Relaxed structures: P-6m2 LiPd(0001) on P3121 GaPO4(10-12)

10 cells of LiPd(0001) on 1 of GaPO4(10-12), with [10-10] along [1-210]; the film is strained by +1.3% and +0.4% in the plane and −0.3% along its normal. The learned potential PET-MAD placed the film on the substrate, for up to three pairs of terminations. DFT then relaxed up to 6 Å on each side of the interface, with the rest of the substrate held and the rest of the film rigid, and the same atoms of each slab alone.

The interface (18 Ga, 30 Li, 72 O, 18 P and 30 Pd atoms), relaxed in r2SCAN+rVV10:
168
Lattice="4.8423 0 0 0 13.858 0 0 0 44.8" pbc="T T F"
O 4.545 3.395 6.731
O 1.042 12.638 7.841
O 3.987 0.604 7.857
P 3.883 3.861 7.946
O 2.362 3.64 8.13
O 4.039 5.474 8.054
O 3.94 10.271 8.395
P 0.245 13.81 8.546
Ga 0.553 11.266 8.891
Ga 1.339 2.66 9.235
O 1.285 0.82 9.276
O 4.514 3.381 9.307
Ga 3.363 6.279 9.433
O 3.338 8.084 9.422
P 3.199 9.589 9.547
O 1.724 10.024 9.567
O 4.498 12.77 9.771
O 1.719 5.833 10.074
O 3.863 10.054 10.873
O 1.839 2.99 11.006
O 4.416 5.927 11.3
Ga 3.556 13.248 11.289
O 3.6 1.192 11.378
P 1.1 6.368 11.354
O 1.146 7.889 11.355
O 1.867 12.585 11.556
P 2.663 2.225 12.02
Ga 0.152 9.248 12.068
O 1.787 5.778 12.585
O 3.561 3.264 12.742
O 4.468 12.459 12.684
Ga 3.517 5.095 12.761
O 1.246 10.503 12.753
P 1.093 12.027 12.766
O 1.773 1.484 13.042
O 4.077 8.337 13.339
O 1.656 12.543 14.093
O 4.194 5.538 14.39
Ga 1.096 1.927 14.671
O 1.139 3.758 14.69
O 2.047 8.421 14.748
P 3.514 8.853 14.666
O 3.668 10.377 14.679
O 4.245 1.305 14.897
P 0.236 4.78 15.385
Ga 2.65 11.709 15.385
O 4.245 8.256 15.873
O 2.047 1.139 16.023
P 3.514 0.708 16.104
O 1.139 5.802 16.081
Ga 1.096 7.633 16.1
O 3.668 13.041 16.092
O 4.194 4.022 16.38
O 1.656 10.875 16.677
O 4.077 1.223 17.431
O 1.773 8.076 17.729
Ga 3.517 4.465 18.009
O 3.561 6.296 18.028
P 1.093 11.391 18.005
O 1.246 12.915 18.017
O 4.468 10.96 18.086
O 1.823 3.843 18.236
Ga 0.229 0.389 18.724
P 2.657 7.318 18.724
O 1.823 10.794 19.211
O 1.246 1.721 19.43
P 1.093 3.246 19.442
O 4.468 3.677 19.361
O 3.561 8.34 19.419
Ga 3.517 10.171 19.438
O 1.773 6.56 19.718
O 4.077 13.413 20.016
O 1.656 3.761 20.77
O 4.194 10.614 21.067
P 3.514 0.071 21.343
Ga 1.096 7.004 21.347
O 3.668 1.595 21.355
O 1.139 8.834 21.366
O 2.043 13.486 21.448
O 4.247 6.368 21.465
Ga 2.673 2.946 22.05
P 0.204 9.834 22.067
O 4.242 13.3 22.544
O 2.062 6.153 22.628
O 3.714 4.253 22.743
P 3.548 5.788 22.703
O 1.084 10.841 22.826
Ga 1.093 12.687 22.788
O 4.098 9.079 23.009
O 1.62 2.197 23.321
O 4.165 6.315 23.995
O 1.682 13.052 24.465
O 4.362 1.996 24.568
O 1.635 8.372 24.582
Ga 3.216 9.31 24.57
P 0.958 2.532 24.654
O 0.991 4.053 24.965
O 3.17 11.073 25.051
Ga 4.24 5.115 25.496
P 2.355 12.268 25.597
O 1.701 1.838 25.826
P 0.909 8.062 25.903
O 4.27 8.536 25.887
Ga 3.591 1.516 26.232
O 0.915 6.564 26.293
O 3.343 13.212 26.338
Li 1.904 4.912 26.528
O 1.354 11.808 26.662
O 1.554 8.833 27.045
Li 4.553 12.09 27.563
Li 1.523 2.102 27.838
Li 4.499 9.049 28.004
Li 1.876 10.415 27.965
Li 3.941 3.484 28.104
Li 4.644 6.075 28.085
Li 2.068 13.056 28.057
Li 2.074 7.506 28.237
Li 4.182 0.802 28.455
Pd 1.07 3.578 29.83
Pd 3.556 10.459 29.907
Pd 1.149 0.737 30.014
Pd 3.47 4.96 30.003
Pd 1.093 11.817 30.028
Pd 1.119 6.29 30.121
Pd 3.6 7.698 30.054
Pd 1.146 9.079 30.129
Pd 3.534 13.148 30.105
Pd 3.462 2.201 30.159
Li 4.306 0.754 32.105
Li 1.86 2.157 32.097
Li 4.355 3.559 32.084
Li 1.928 4.881 32.097
Li 4.333 6.291 32.116
Li 1.916 7.679 32.125
Li 4.356 9.077 32.099
Li 1.949 10.457 32.096
Li 4.365 11.806 32.109
Li 1.897 13.215 32.112
Pd 1.096 0.751 34.12
Pd 3.517 2.137 34.12
Pd 1.096 3.523 34.12
Pd 3.517 4.909 34.12
Pd 1.096 6.294 34.12
Pd 3.517 7.68 34.12
Pd 1.096 9.066 34.12
Pd 3.517 10.452 34.12
Pd 1.096 11.838 34.12
Pd 3.517 13.223 34.12
Li 4.327 0.746 36.197
Li 1.906 2.132 36.197
Li 4.327 3.518 36.197
Li 1.906 4.903 36.197
Li 4.327 6.289 36.197
Li 1.906 7.675 36.197
Li 4.327 9.061 36.197
Li 1.906 10.447 36.197
Li 4.327 11.832 36.197
Li 1.906 13.218 36.197
Pd 1.091 0.75 38.166
Pd 3.513 2.136 38.166
Pd 1.091 3.521 38.166
Pd 3.513 4.907 38.166
Pd 1.091 6.293 38.166
Pd 3.513 7.679 38.166
Pd 1.091 9.065 38.166
Pd 3.513 10.45 38.166
Pd 1.091 11.836 38.166
Pd 3.513 13.222 38.166

The strained slab of P-6m2 LiPd(0001) alone (30 Li and 30 Pd atoms), relaxed in r2SCAN+rVV10:
60
Lattice="4.8423 0 0 0 13.858 0 0 0 23.04" pbc="T T F"
Li 4.292 0.732 6.441
Li 1.871 2.118 6.443
Li 4.292 3.504 6.442
Li 1.87 4.889 6.442
Li 4.291 6.275 6.442
Li 1.87 7.661 6.442
Li 4.291 9.047 6.442
Li 1.87 10.432 6.443
Li 4.291 11.818 6.444
Li 1.87 13.204 6.442
Pd 1.05 0.731 8.376
Pd 3.471 2.117 8.376
Pd 1.05 3.503 8.376
Pd 3.471 4.888 8.376
Pd 1.05 6.274 8.376
Pd 3.471 7.66 8.376
Pd 1.05 9.046 8.376
Pd 3.471 10.432 8.376
Pd 1.05 11.818 8.376
Pd 3.471 13.204 8.376
Li 4.291 0.731 10.459
Li 1.87 2.116 10.458
Li 4.291 3.502 10.458
Li 1.869 4.888 10.458
Li 4.291 6.274 10.458
Li 1.869 7.659 10.458
Li 4.29 9.045 10.459
Li 1.869 10.431 10.459
Li 4.29 11.817 10.458
Li 1.869 13.203 10.459
Pd 1.048 0.729 12.475
Pd 3.469 2.115 12.475
Pd 1.048 3.501 12.475
Pd 3.469 4.887 12.475
Pd 1.048 6.272 12.475
Pd 3.469 7.658 12.475
Pd 1.048 9.044 12.475
Pd 3.469 10.43 12.475
Pd 1.048 11.816 12.475
Pd 3.469 13.201 12.475
Li 4.279 0.724 14.552
Li 1.858 2.11 14.552
Li 4.279 3.496 14.552
Li 1.858 4.881 14.552
Li 4.279 6.267 14.552
Li 1.858 7.653 14.552
Li 4.279 9.039 14.552
Li 1.858 10.425 14.552
Li 4.279 11.81 14.552
Li 1.858 13.196 14.552
Pd 1.044 0.728 16.52
Pd 3.465 2.114 16.52
Pd 1.044 3.5 16.52
Pd 3.465 4.886 16.52
Pd 1.044 6.271 16.52
Pd 3.465 7.657 16.52
Pd 1.044 9.043 16.52
Pd 3.465 10.429 16.52
Pd 1.044 11.815 16.52
Pd 3.465 13.2 16.52
